Relaxed structures: amorphous SiO2/HfO2 with an oxide layer of 75% Ta and 25% Te

Each slab has the added oxide between SiO2 below and HfO2 above. Learned potentials melted, quenched and relaxed it. DFT then relaxed only its middle, for up to 12 steps.

A slab (Hf24O115Si24Ta6Te2), relaxed in r2SCAN:
171
Lattice="10.5 0 0 0 10.5 0 0 0 30" pbc="T T F"
O 3.696 0.195 5.322
O 1.957 2.213 5.359
O 0.95 10.071 5.408
O 6.264 9.827 5.522
O 7.103 7.134 5.695
O 8.821 9.131 5.705
Si 2.177 0.62 5.782
O 6.562 4.452 5.79
O 9.173 5.46 5.785
O 1.336 4.87 5.875
O 0.394 7.495 6.036
O 3.919 3.954 6.134
Si 7.304 8.705 6.15
Si 5.102 0.3 6.178
Si 2.313 3.588 6.226
Si 7.601 5.665 6.232
Si 10.387 9.056 6.192
O 5.554 1.892 6.298
Si 0.138 5.901 6.386
Si 5.445 3.518 6.592
O 2.238 0.575 7.39
O 10.259 9.547 7.735
O 4.855 10.169 7.662
O 2.057 3.175 7.773
O 6.982 8.707 7.763
O 7.612 5.646 7.854
O 0.058 5.784 8.001
O 5.776 3.847 8.182
Si 1.889 1.726 8.458
Si 5.565 8.991 8.528
O 4.657 7.613 8.567
O 0.335 1.472 8.854
Si 6.919 4.729 8.986
O 1.955 7.259 9.084
Si 10.296 10.442 9.064
Si 0.7 6.241 9.366
Si 3.506 7.113 9.572
O 8.853 0.296 9.774
O 2.75 1.476 9.768
O 8.075 3.897 9.776
O 3.701 5.525 9.828
O 5.781 9.508 10.038
O 6.274 5.716 10.09
O 9.903 6.885 10.072
O 1.244 4.966 10.241
O 0.562 9.564 10.244
Si 2.71 4.859 10.921
O 4.967 1.355 11.011
O 3.663 7.827 11.031
Si 3.448 1.855 11.165
Si 8.667 0.779 11.329
O 3.3 3.45 11.318
Si 5.729 10.471 11.343
Si 8.471 3.856 11.375
O 8.955 2.352 11.639
Si 9.382 6.639 11.581
Si 6.599 5.824 11.674
O 7.198 0.387 11.791
O 9.558 5.017 11.839
O 7.803 6.921 11.835
Si 0.268 9.289 11.84
O 7.119 4.357 12.153
O 2.726 5.765 12.295
O 10.236 7.804 12.335
O 9.674 10.416 12.258
Si 3.837 6.955 12.397
O 2.806 1.264 12.489
O 5.311 6.289 12.488
O 5.043 9.708 12.584
O 1.553 9.577 12.75
O 3.681 7.813 13.744
Ta 1.861 0.499 14.009
O 0.845 2.212 13.995
Si 4.545 9.181 14.015
O 6.293 2.021 14.64
Te 1.889 3.621 14.749
O 3.506 10.205 14.742
O 5.83 8.786 14.926
O 0.499 10.246 15.114
O 2.789 1.983 15.458
O 0.317 4.371 15.521
O 10.455 7.334 16.097
Hf 9.686 9.251 16.2
O 7.872 10.467 16.16
Ta 6.683 1.74 16.299
O 2.433 4.848 16.588
O 8.2 2.757 16.734
Ta 6.495 9.088 16.701
O 5.345 0.181 16.81
Ta 0.382 5.716 16.974
Te 3.836 6.189 17.014
O 8.099 8.062 17.003
Ta 3.515 1.07 17.134
O 5.122 2.616 17.242
O 2.266 7.165 17.38
O 5.107 7.954 17.407
O 2.477 10.063 17.387
O 9.267 5.083 17.533
O 2.167 2.224 17.888
O 10.243 9.538 18.029
Hf 8.618 3.354 18.574
Hf 1.626 8.687 18.685
O 0.928 4.79 18.77
O 6.868 9.422 18.809
O 6.852 4.241 18.925
O 4.181 6.133 18.879
O 0.057 7.183 18.926
O 4.093 1.044 19.03
O 7.15 1.704 19.02
O 10.346 2.204 19.22
Hf 8.707 8.146 19.169
O 7.092 6.916 19.27
Hf 5.377 2.871 19.387
Ta 1.637 3.111 19.472
O 3.497 3.691 19.451
Hf 5.352 8.079 19.524
O 3.487 8.819 19.508
O 8.996 4.54 20.338
O 1.442 9.848 20.322
O 8.9 9.752 20.388
Hf 7.08 0.384 20.543
Hf 10.386 0.664 20.612
Hf 7.142 5.442 20.606
Hf 0.199 5.818 20.571
Hf 3.57 0.034 20.654
Hf 3.573 5.349 20.726
O 1.836 1.732 20.948
O 5.396 4.345 20.927
O 5.413 9.62 20.899
O 1.927 6.899 20.976
O 8.938 7.037 21.014
O 5.376 1.653 21.071
O 1.694 4.359 21.05
O 5.231 6.854 21.113
O 8.699 1.655 21.169
O 0.074 0.545 22.719
O 3.571 0.545 22.718
O 7.076 0.545 22.718
O 0.076 5.794 22.717
O 3.579 5.796 22.718
O 7.08 5.795 22.715
O 0.079 3.073 22.916
O 3.58 3.072 22.918
O 7.082 3.074 22.915
O 0.079 8.323 22.913
O 3.579 8.324 22.913
O 7.077 8.323 22.91
Hf 1.828 1.961 23.204
Hf 5.331 1.963 23.203
Hf 8.829 1.96 23.204
Hf 1.829 7.212 23.2
Hf 5.328 7.211 23.198
Hf 8.828 7.211 23.197
Hf 0.079 4.547 24.305
Hf 3.58 4.547 24.305
Hf 7.082 4.55 24.303
Hf 0.077 9.797 24.303
Hf 3.577 9.798 24.303
Hf 7.077 9.796 24.302
O 1.826 0.592 24.677
O 5.325 0.594 24.675
O 8.827 0.594 24.679
O 1.828 3.401 24.732
O 5.332 3.403 24.729
O 8.83 3.404 24.729
O 1.83 5.842 24.673
O 5.331 5.843 24.672
O 8.829 5.846 24.676
O 1.828 8.652 24.725
O 5.328 8.651 24.726
O 8.826 8.652 24.722

A slab (Hf24O115Si24Ta6Te2), relaxed in r2SCAN:
171
Lattice="10.5 0 0 0 10.5 0 0 0 30" pbc="T T F"
O 8.274 3.358 5.332
O 6.327 1.685 5.413
O 5.627 4.313 5.647
O 10.084 5.055 5.741
O 4.597 10.316 5.773
O 1.891 0.118 5.872
Si 6.782 3.162 5.903
O 0.167 2.249 6.046
Si 9.652 3.538 6.187
O 1.067 7.062 6.194
O 9.02 7.674 6.213
O 9.786 10.264 6.173
Si 5.993 0.391 6.341
O 7.184 9.766 6.275
O 3.271 8.268 6.413
O 3.303 5.57 6.488
Si 3.222 9.884 6.493
Si 0.534 0.724 6.575
Si 10.114 6.482 6.551
Si 8.67 9.215 6.703
Si 4.653 4.762 6.913
Si 2.508 6.942 6.905
O 6.888 3.154 7.532
O 4.352 3.371 7.749
O 9.363 3.619 7.771
O 5.704 0.952 7.865
O 5.41 5.811 7.878
O 3.261 10.345 8.045
O 9.987 6.098 8.143
O 0.81 0.624 8.205
Si 5.638 2.513 8.338
O 8.748 9.251 8.325
O 2.224 7.022 8.498
Si 9.175 4.836 8.809
O 6.569 7.898 8.823
Si 2.168 0.381 9.095
O 7.698 5.417 9.073
Si 6.348 6.304 9.078
Si 7.594 8.966 9.478
O 6.202 2.501 9.844
O 2.153 9.393 9.949
Si 2.058 7.732 9.986
O 6.845 10.318 9.992
O 2.432 1.629 10.126
O 10.073 4.401 10.069
O 5.513 5.915 10.399
Si 6.195 1.111 10.716
O 0.6 7.614 10.728
O 8.009 8.115 10.79
O 3.72 3.899 10.872
O 3.053 6.684 10.862
O 4.646 1.148 11.127
Si 4.147 5.491 11.176
Si 3.458 2.29 11.279
Si 9.973 4.497 11.654
O 7.12 1.354 12.03
O 8.617 3.72 12.028
O 9.837 5.981 12.185
Si 0.026 7.429 12.241
Si 7.749 7.902 12.385
O 0.672 3.818 12.505
O 4.649 5.534 12.73
O 7.224 6.408 12.827
O 3.169 2.289 12.876
O 9.264 8.289 12.88
O 6.528 8.837 12.899
O 1.24 7.544 13.25
Ta 7.761 2.583 13.252
Si 6.052 5.529 13.532
O 6.534 3.958 13.629
O 4.628 0.312 13.797
O 9.7 2.126 13.835
O 3.71 7.896 13.92
Si 0.288 3.36 14.022
Ta 5.14 9.141 14.228
Si 2.269 7.299 14.469
O 2.318 0.313 14.844
Ta 3.379 1.758 14.774
O 1.658 3.088 14.849
O 9.864 4.489 14.83
O 7.494 1.578 14.864
O 2.225 5.757 14.92
O 5.833 6.05 15.081
O 6.601 9.498 15.512
Te 8.908 0.668 15.761
O 4.31 3.806 15.753
O 1.768 8.152 15.751
O 4.928 1.335 16.013
O 4.31 9.162 16.09
O 7.313 4.199 16.348
Hf 2.434 4.375 16.37
O 9.443 2.283 16.629
Ta 9.181 4.572 16.651
Ta 5.551 4.951 16.674
Hf 2.286 9.768 16.674
O 2.613 2.042 16.821
O 0.564 0.279 16.982
Ta 5.635 10.386 16.969
O 0.555 4.111 17.232
O 3.756 5.83 17.161
O 7.682 0.544 17.255
O 8.815 6.215 17.395
Hf 0.759 2.023 17.901
O 3.855 0.043 18.037
O 5.99 6.173 18.228
O 5.647 3.595 18.36
O 6.099 8.918 18.419
O 2.778 3.718 18.456
O 8.88 3.769 18.514
O 2.337 8.689 18.463
O 9.089 8.775 18.494
O 5.898 1.112 18.679
Hf 3.571 7.128 18.747
Hf 7.613 7.523 18.745
Hf 3.966 2.015 18.821
Hf 7.831 1.949 18.867
O 9.708 1.204 19.161
O 1.908 6.246 19.299
O 1.975 1.27 19.36
Hf 5.843 4.775 20.008
Hf 9.35 9.885 20.073
Hf 2.532 9.95 20.09
Hf 2.446 4.609 20.169
Te 9.323 4.792 20.159
O 4.222 5.87 20.208
O 7.597 5.937 20.164
Hf 5.827 10.057 20.169
O 7.609 0.631 20.364
O 4.189 0.696 20.513
O 0.568 3.639 20.544
O 4.148 8.585 20.453
O 4.209 3.348 20.58
O 7.788 3.425 20.59
O 7.601 8.585 20.589
O 0.669 9.156 20.611
O 2.401 9.818 22.247
O 5.902 9.822 22.249
O 9.393 9.823 22.249
O 2.401 4.569 22.252
O 5.903 4.574 22.254
O 9.394 4.574 22.254
O 2.405 2.043 22.443
O 5.906 2.045 22.449
O 9.404 2.047 22.447
O 2.404 7.292 22.445
O 5.904 7.295 22.449
O 9.403 7.295 22.447
Hf 0.655 3.158 22.735
Hf 4.155 3.159 22.734
Hf 7.654 3.163 22.738
Hf 0.654 8.407 22.731
Hf 4.156 8.408 22.732
Hf 7.653 8.412 22.735
Hf 2.404 0.571 23.83
Hf 5.905 0.572 23.834
Hf 9.403 0.573 23.833
Hf 2.404 5.822 23.835
Hf 5.905 5.823 23.839
Hf 9.403 5.824 23.838
O 0.653 4.528 24.206
O 4.154 4.527 24.208
O 7.652 4.53 24.216
O 0.652 9.777 24.2
O 4.153 9.777 24.203
O 7.652 9.779 24.21
O 0.656 1.718 24.26
O 4.154 1.718 24.261
O 7.655 1.72 24.261
O 0.655 6.97 24.261
O 4.154 6.97 24.262
O 7.655 6.971 24.263

A slab (Hf24O115Si24Ta6Te2), relaxed in r2SCAN:
171
Lattice="10.5 0 0 0 10.5 0 0 0 30" pbc="T T F"
O 10.432 10.447 5.157
O 2.629 0.649 5.257
O 0.204 5.222 5.255
O 7.85 9.579 5.28
O 0.784 2.546 5.435
O 2.8 4.302 5.374
O 8.093 5.905 5.445
O 5.471 4.987 5.486
O 6.049 7.687 5.639
O 9.876 7.841 5.608
Si 1.084 0.961 5.738
O 5.212 10.276 5.653
Si 1.238 4.073 5.836
Si 9.383 9.387 5.849
O 4.524 2.376 5.97
Si 6.55 6.152 5.952
Si 9.622 6.257 5.955
Si 6.425 9.243 6.037
Si 4.026 0.804 6.126
Si 4.257 4.004 6.069
O 1.032 0.646 7.326
O 1.184 4.244 7.447
O 6.723 6.075 7.547
O 9.28 9.691 7.455
O 4.113 4.438 7.627
O 9.85 6.064 7.574
O 6.734 9.429 7.64
O 3.598 0.367 7.659
Si 2.177 0.593 8.448
Si 8.024 10.09 8.403
O 7.815 1.216 8.493
Si 0.467 5.274 8.467
O 3.892 8.121 8.474
O 5.628 2.714 8.773
O 1.474 6.623 8.879
Si 4.655 3.978 9.062
O 1.863 9.543 9.111
Si 6.616 6.185 9.154
Si 2.388 7.968 9.218
O 1.855 1.786 9.448
Si 6.96 2.136 9.497
O 10.324 4.56 9.745
O 5.562 5.105 9.741
O 8.069 5.91 9.787
O 6.065 7.548 9.802
O 8.48 9.536 9.864
O 7.969 3.293 9.959
Si 4.62 8.24 9.973
O 3.451 3.709 10.107
Si 8.814 4.603 10.366
O 6.417 1.258 10.734
Si 2.697 2.397 10.678
O 3.199 7.723 10.671
O 5.046 9.559 10.815
O 3.785 1.274 10.986
Si 5.135 0.536 11.402
Si 9.11 9.608 11.352
O 0.198 9.29 11.6
O 8.864 0.629 11.887
O 1.751 2.656 11.949
O 8.868 4.692 11.954
O 8.364 8.47 12.225
O 5.253 0.785 13.018
O 7.215 2.589 12.96
Si 0.762 8.97 13.113
Si 8.513 1.528 13.165
O 6.127 7.637 13.218
O 3.804 3.224 13.392
O 0.753 7.362 13.374
O 2.298 9.531 13.352
O 9.522 2.729 13.547
Si 2.141 3.084 13.466
Si 7.728 7.73 13.486
Ta 8.229 4.253 13.701
O 1.434 4.469 13.835
O 3.47 6.198 13.773
O 8.142 6.19 13.849
Ta 5.408 2.474 13.964
O 6.207 4.375 14.086
O 10.343 9.793 14.172
Hf 5.283 6.295 14.334
O 7.994 0.686 14.415
O 1.874 2.025 14.649
Ta 1.658 6.202 14.633
O 8.106 8.443 14.887
Te 3.256 9.299 15.05
O 8.712 4.187 15.574
O 2.048 7.985 15.591
Ta 9.024 9.993 15.605
O 5.17 2.115 15.704
O 4.623 7.572 15.69
O 0.329 5.937 15.918
O 9.761 1.43 16.355
O 2.801 5.574 16.387
O 2.266 10.245 16.428
Hf 1.423 1.722 16.541
O 6.439 6.037 16.5
O 7.536 10.007 16.844
Te 8.244 6.439 16.908
O 10.172 9.261 16.89
Ta 9.026 3.034 17.131
O 7.256 2.594 17.158
O 0.578 3.51 17.269
Hf 4.466 6.428 17.396
O 3.073 1.988 17.632
Hf 1.284 5.45 17.737
Hf 5.354 2.509 17.815
O 4.683 4.406 17.779
Hf 1.316 8.959 18.036
O 5.33 8.348 18.065
O 8.699 4.945 18.165
O 0.232 7.182 18.326
O 2.826 7.499 18.257
O 0.881 0.59 18.353
O 5.608 0.603 18.373
O 7.959 7.596 18.432
Ta 6.718 9.643 18.478
O 9.098 2.523 19.117
O 2.406 4.817 19.254
Hf 2.663 1.264 19.473
O 4.833 6.327 19.526
O 2.883 9.777 19.489
O 8.264 10.138 19.548
O 6.401 3.64 19.598
Hf 9.899 0.748 19.776
O 4.199 2.424 19.817
Hf 4.21 4.426 19.843
Hf 4.186 8.234 19.776
Hf 9.466 7.417 19.944
O 0.238 9.216 20.099
Hf 8.141 4.232 20.194
O 1.038 2.088 20.344
O 5.823 9.323 20.341
O 0.018 5.874 20.476
O 7.803 6.074 20.803
O 4.444 7.745 21.784
O 9.795 0.651 21.923
O 9.61 3.868 21.851
O 4.497 4.581 21.884
O 1.808 7.733 22.045
O 9.785 7.798 22.029
O 4.62 0.767 22.102
O 1.885 4.271 22.104
O 1.825 0.615 22.191
Hf 0.985 2.479 22.332
Hf 5.812 9.428 22.338
O 7.08 3.972 22.394
Hf 0.778 5.934 22.351
Hf 0.696 9.43 22.415
Hf 6.021 5.798 22.521
O 7.056 7.824 22.565
O 7.131 0.339 22.99
Hf 5.932 2.277 23.48
Hf 3.295 7.706 23.459
Hf 8.659 4.157 23.578
Hf 3.414 4.407 23.613
Hf 8.717 7.499 23.616
Hf 3.347 0.52 23.712
Hf 8.892 0.82 23.711
O 2.571 2.484 23.782
O 10.155 2.483 23.858
O 9.965 5.909 23.92
O 2.152 6.024 23.949
O 4.644 6.236 23.896
O 4.59 9.243 23.908
O 7.525 5.849 24.039
O 2.04 9.366 24.021
O 9.563 9.394 24.064
O 7.742 2.429 24.42
O 5.103 3.762 24.4
O 4.873 1.21 24.72

A slab (Hf24O115Si24Ta6Te2), relaxed in r2SCAN:
171
Lattice="10.5 0 0 0 10.5 0 0 0 30" pbc="T T F"
O 8.019 7.15 5.286
O 6.321 9.27 5.391
O 5.318 6.712 5.538
O 8.17 0.663 5.741
O 4.869 4.063 5.679
O 5.598 1.404 5.913
O 0.346 6.641 5.933
Si 6.573 7.713 5.864
O 3.066 2.214 6.091
Si 6.651 0.181 6.178
O 2.818 5.676 6.184
O 0.367 1.914 6.329
Si 4.449 5.534 6.279
Si 9.285 6.987 6.324
Si 4.62 2.615 6.411
O 8.524 3.012 6.51
Si 9.27 1.555 6.606
O 1.88 10.378 6.656
Si 1.857 1.486 6.888
Si 1.638 6.504 6.935
O 9.398 8.479 6.977
O 8.886 5.684 7.207
O 2.342 7.92 7.255
O 6.735 7.722 7.484
Si 8.494 4.187 7.623
O 6.513 10.289 7.776
O 9.37 0.597 7.93
O 4.791 5.529 7.874
Si 1.972 9.331 7.89
O 4.869 2.918 8.012
Si 9.541 9.507 8.233
O 7.057 4.287 8.323
O 1.124 5.967 8.402
O 2.27 1.735 8.476
Si 6.81 8.898 8.594
O 9.59 3.572 8.651
Si 5.484 4.293 8.668
O 0.569 9.319 8.726
O 3.149 9.835 8.882
O 8.333 9.038 9.214
Si 2.895 0.761 9.691
O 5.837 8.688 9.836
Si 1.292 5.643 9.98
O 2.723 4.924 10.104
Si 9.651 3.511 10.237
O 5.208 4.378 10.252
O 4.338 1.125 10.414
O 0.303 4.55 10.581
O 10.024 2.058 10.739
O 6.975 6.472 10.765
O 4.348 6.832 10.785
O 1.776 0.688 10.868
O 8.279 4.095 10.858
Si 4.025 5.271 10.926
Si 5.777 7.55 10.969
O 1.092 6.818 11.103
Si 7.89 5.452 11.638
O 6.869 0.63 11.697
Si 5.247 1.022 11.775
Si 0.596 1.381 11.771
O 9.174 6.279 12.09
O 5.307 2.524 12.425
O 5.877 8.163 12.433
O 3.94 4.926 12.52
Si 0.243 6.462 12.479
O 1.362 2.553 12.622
O 10.158 0.415 12.653
O 4.551 10.428 12.755
O 7.006 4.877 12.884
Te 8.125 10.387 13.058
O 0.784 5.111 13.222
Ta 5.377 4.1 13.414
O 0.312 7.589 13.624
Si 5.299 9.207 13.552
Si 0.982 3.599 13.81
O 6.632 9.783 14.245
O 8.09 1.289 14.327
O 10.034 3.098 14.354
O 4.348 8.441 14.58
O 5.524 5.972 14.746
O 5.129 3.251 15.009
O 2.004 3.623 15.029
O 8.721 6.71 15.116
O 2.165 6.858 15.375
O 7.913 4.202 15.52
Ta 0.115 6.922 15.487
Ta 8.763 2.57 15.599
Ta 7.111 6.01 15.833
Ta 3.924 6.998 15.798
O 0.267 5.295 16.384
O 3.816 5.165 16.624
Hf 1.988 4.303 16.934
O 10.445 8.117 16.856
O 9.859 2.138 16.99
Ta 5.228 3.453 16.952
O 6.678 7.427 16.957
O 6.667 2.236 17.099
O 3.424 2.678 17.221
O 6.337 4.953 17.251
O 3.863 7.91 17.372
O 1.382 3.311 18.668
O 1.94 5.738 18.675
O 8.581 8.509 18.831
O 5.106 3.396 18.931
O 8.397 5.897 18.904
Te 10.271 7.534 18.921
O 8.476 0.739 18.995
O 1.54 0.815 19.008
O 4.964 0.87 19.026
O 8.509 3.241 19.01
Hf 6.898 7.153 19.018
O 1.524 8.486 18.955
Hf 10.197 2.038 19.146
Hf 3.21 2.05 19.205
O 5.028 6.282 19.171
Hf 3.212 7.223 19.196
Hf 6.86 2.087 19.273
O 6.547 8.824 20.178
Hf 1.474 4.676 20.444
O 3.46 8.828 20.416
Hf 8.48 9.896 20.433
Hf 5.064 4.748 20.535
Hf 8.565 4.663 20.484
Hf 1.529 9.938 20.462
Hf 5.017 10.092 20.547
O 3.23 3.535 20.574
O 10.25 8.754 20.578
O 10.34 3.438 20.658
O 6.748 3.53 20.76
O 10.248 0.737 20.885
O 10.33 5.966 20.914
O 6.816 6.066 20.947
O 3.229 0.803 20.969
O 6.795 0.782 20.959
O 3.187 6.065 20.966
O 1.52 4.884 22.61
O 5.015 4.886 22.612
O 8.525 4.888 22.612
O 1.515 10.135 22.604
O 5.025 10.136 22.605
O 8.52 10.138 22.605
O 1.524 2.164 22.793
O 5.018 2.164 22.798
O 8.521 2.163 22.798
O 1.521 7.41 22.802
O 5.02 7.412 22.8
O 8.518 7.413 22.8
Hf 3.27 1.046 23.084
Hf 6.769 1.047 23.086
Hf 10.271 1.044 23.085
Hf 3.27 6.293 23.095
Hf 6.769 6.296 23.092
Hf 10.269 6.294 23.095
Hf 1.522 3.628 24.191
Hf 5.019 3.629 24.193
Hf 8.523 3.629 24.191
Hf 1.52 8.879 24.189
Hf 5.021 8.881 24.189
Hf 8.52 8.884 24.19
O 3.27 2.476 24.618
O 6.769 2.482 24.614
O 10.273 2.479 24.611
O 3.265 4.92 24.568
O 6.77 4.922 24.563
O 10.274 4.922 24.569
O 3.272 7.73 24.621
O 6.768 7.733 24.618
O 10.268 7.732 24.617
O 3.267 10.17 24.552
O 6.772 10.176 24.561
O 10.269 10.174 24.56

A slab (Hf24O115Si24Ta6Te2), relaxed in r2SCAN:
171
Lattice="10.5 0 0 0 10.5 0 0 0 30" pbc="T T F"
O 5.676 0.878 5.212
O 5.989 3.707 5.344
O 4.788 8.552 5.427
O 7.83 5.786 5.619
O 5.156 6.067 5.974
Si 5.198 10.013 6.031
Si 5.959 2.256 6.094
Si 6.423 5.077 6.12
O -0.001 6.681 6.066
O 2.629 6.923 6.106
Si 4.192 7.309 6.333
O 2.158 2.069 6.488
O 1.403 4.589 6.483
Si 8.938 6.659 6.474
O 8.448 8.192 6.467
O 8.978 0.225 6.702
O 7.445 2.252 6.717
O 3.774 10.405 6.7
Si 1.363 6.176 6.806
O 10.113 2.678 7.01
O 6.44 9.789 7.052
O 4.737 2.256 7.194
Si 1.163 3.161 7.17
Si 3.377 1.341 7.284
Si 8.837 1.728 7.314
Si 8.029 9.513 7.26
O 6.666 4.734 7.714
O 4.245 7.67 7.931
O 8.926 6.031 7.984
O 1.363 6.406 8.434
O 6.693 7.176 8.555
O 1.645 3.34 8.725
Si 7.486 5.762 8.668
O 0.702 9.128 8.66
O 2.813 1.052 8.781
O 8.643 1.626 8.922
O 8.263 9.516 8.87
Si 5.213 7.354 9.172
Si 1.034 7.662 9.421
Si 9.787 9.337 9.539
Si 2.392 2.324 9.762
O 4.779 5.87 9.791
O 7.715 5.234 10.168
O 10.032 7.811 10.164
O 5.209 8.541 10.246
O 3.611 3.279 10.295
O 9.934 0.266 10.416
Si 8.594 1.381 10.477
O 2.266 7.536 10.466
Si 4.364 4.639 10.816
O 1.446 1.714 10.938
O 8.288 2.866 11.098
O 7.682 0.418 11.412
O 5.773 4.061 11.423
Si 7.405 4.226 11.41
O 3.288 5.395 11.809
Si 2.812 6.957 11.891
Si 5.295 8.725 11.863
O 0.906 9.511 11.893
Si 0.75 0.651 11.998
O 6.753 8.138 12.323
O 5.045 10.245 12.321
O 4.076 7.802 12.439
O 9.788 1.083 12.779
O 9.499 7.871 12.817
O 7.854 4.814 12.853
O 1.553 7.142 12.917
Si 8.195 0.634 12.978
Si 0.516 8.408 13.034
O 1.771 0.858 13.288
Si 7.997 8.199 13.37
O 7.104 1.635 13.614
O 4.037 2.734 13.626
Hf 5.21 1.093 13.755
O 8.118 9.76 13.838
O 7.742 7.079 14.501
O 0.706 9.15 14.467
Ta 8.268 5.222 14.715
O 9.239 3.433 14.817
Ta 1.25 0.444 15.064
O 4.723 4.982 15.144
O 5.346 10.032 15.111
O 1.692 2.588 15.26
Ta 3.635 3.518 15.316
O 10.009 5.719 15.339
O 2.08 5.043 15.645
O 4.8 1.903 15.737
Ta 0.316 3.927 15.683
O 2.659 10.482 16.003
O 10.081 0.571 16.11
Te 2.318 6.974 16.131
O 7.172 4.928 16.181
O 7.024 0.872 16.722
Te 5.183 0.326 16.812
Hf 5.402 5.367 17.121
O 3.893 6.743 17.077
Ta 8.708 0.189 17.332
O 4.076 3.742 17.251
O 0.098 3.442 17.378
O 7.997 8.941 17.393
O 1.195 7.157 17.581
O 6.218 6.836 18.442
O 8.736 1.618 18.672
O 9.752 9.936 18.834
O 2.234 1.899 18.983
O 5.678 1.857 18.966
O 5.787 4.404 18.973
O 2.127 9.527 19.032
O 6.015 9.611 18.95
O 2.229 4.431 19.13
O 9.152 7.342 19.15
Ta 7.335 8.187 19.144
Hf 0.557 8.381 19.219
Hf 3.906 3.024 19.307
O 9.125 4.234 19.276
Hf 0.59 3.184 19.365
Hf 7.387 3.003 19.504
O 3.998 6.753 20.384
Hf 2.289 0.328 20.488
O 0.695 6.813 20.494
Hf 5.621 0.334 20.55
Hf 9.23 0.418 20.601
O 0.345 1.61 20.618
Hf 5.681 5.742 20.573
Hf 9.234 5.77 20.55
O 3.972 1.576 20.736
Hf 2.372 5.704 20.652
O 7.36 6.856 20.731
O 7.631 9.44 20.847
O 7.464 1.563 20.882
O 4.048 4.245 21.008
O 0.415 9.52 21.035
O 7.373 4.308 21.063
O 0.475 4.354 21.05
O 4.011 9.645 21.072
O 2.235 0.188 22.676
O 5.735 0.192 22.677
O 9.228 0.193 22.678
O 2.236 5.438 22.676
O 5.734 5.441 22.675
O 9.227 5.442 22.676
O 2.24 2.912 22.868
O 5.74 2.915 22.873
O 9.239 2.917 22.873
O 2.241 8.163 22.869
O 5.741 8.165 22.874
O 9.239 8.167 22.873
Hf 0.49 4.029 23.16
Hf 3.99 4.03 23.16
Hf 7.488 4.032 23.163
Hf 0.49 9.279 23.16
Hf 3.991 9.279 23.161
Hf 7.489 9.282 23.165
Hf 2.24 1.443 24.26
Hf 5.74 1.444 24.263
Hf 9.239 1.446 24.262
Hf 2.24 6.692 24.258
Hf 5.74 6.692 24.262
Hf 9.239 6.695 24.261
O 0.487 0.15 24.63
O 3.99 0.15 24.633
O 7.485 0.153 24.637
O 0.487 5.4 24.628
O 3.989 5.399 24.631
O 7.485 5.402 24.635
O 0.492 2.591 24.686
O 3.988 2.591 24.687
O 7.491 2.594 24.689
O 0.492 7.84 24.686
O 3.989 7.841 24.687
O 7.491 7.844 24.689
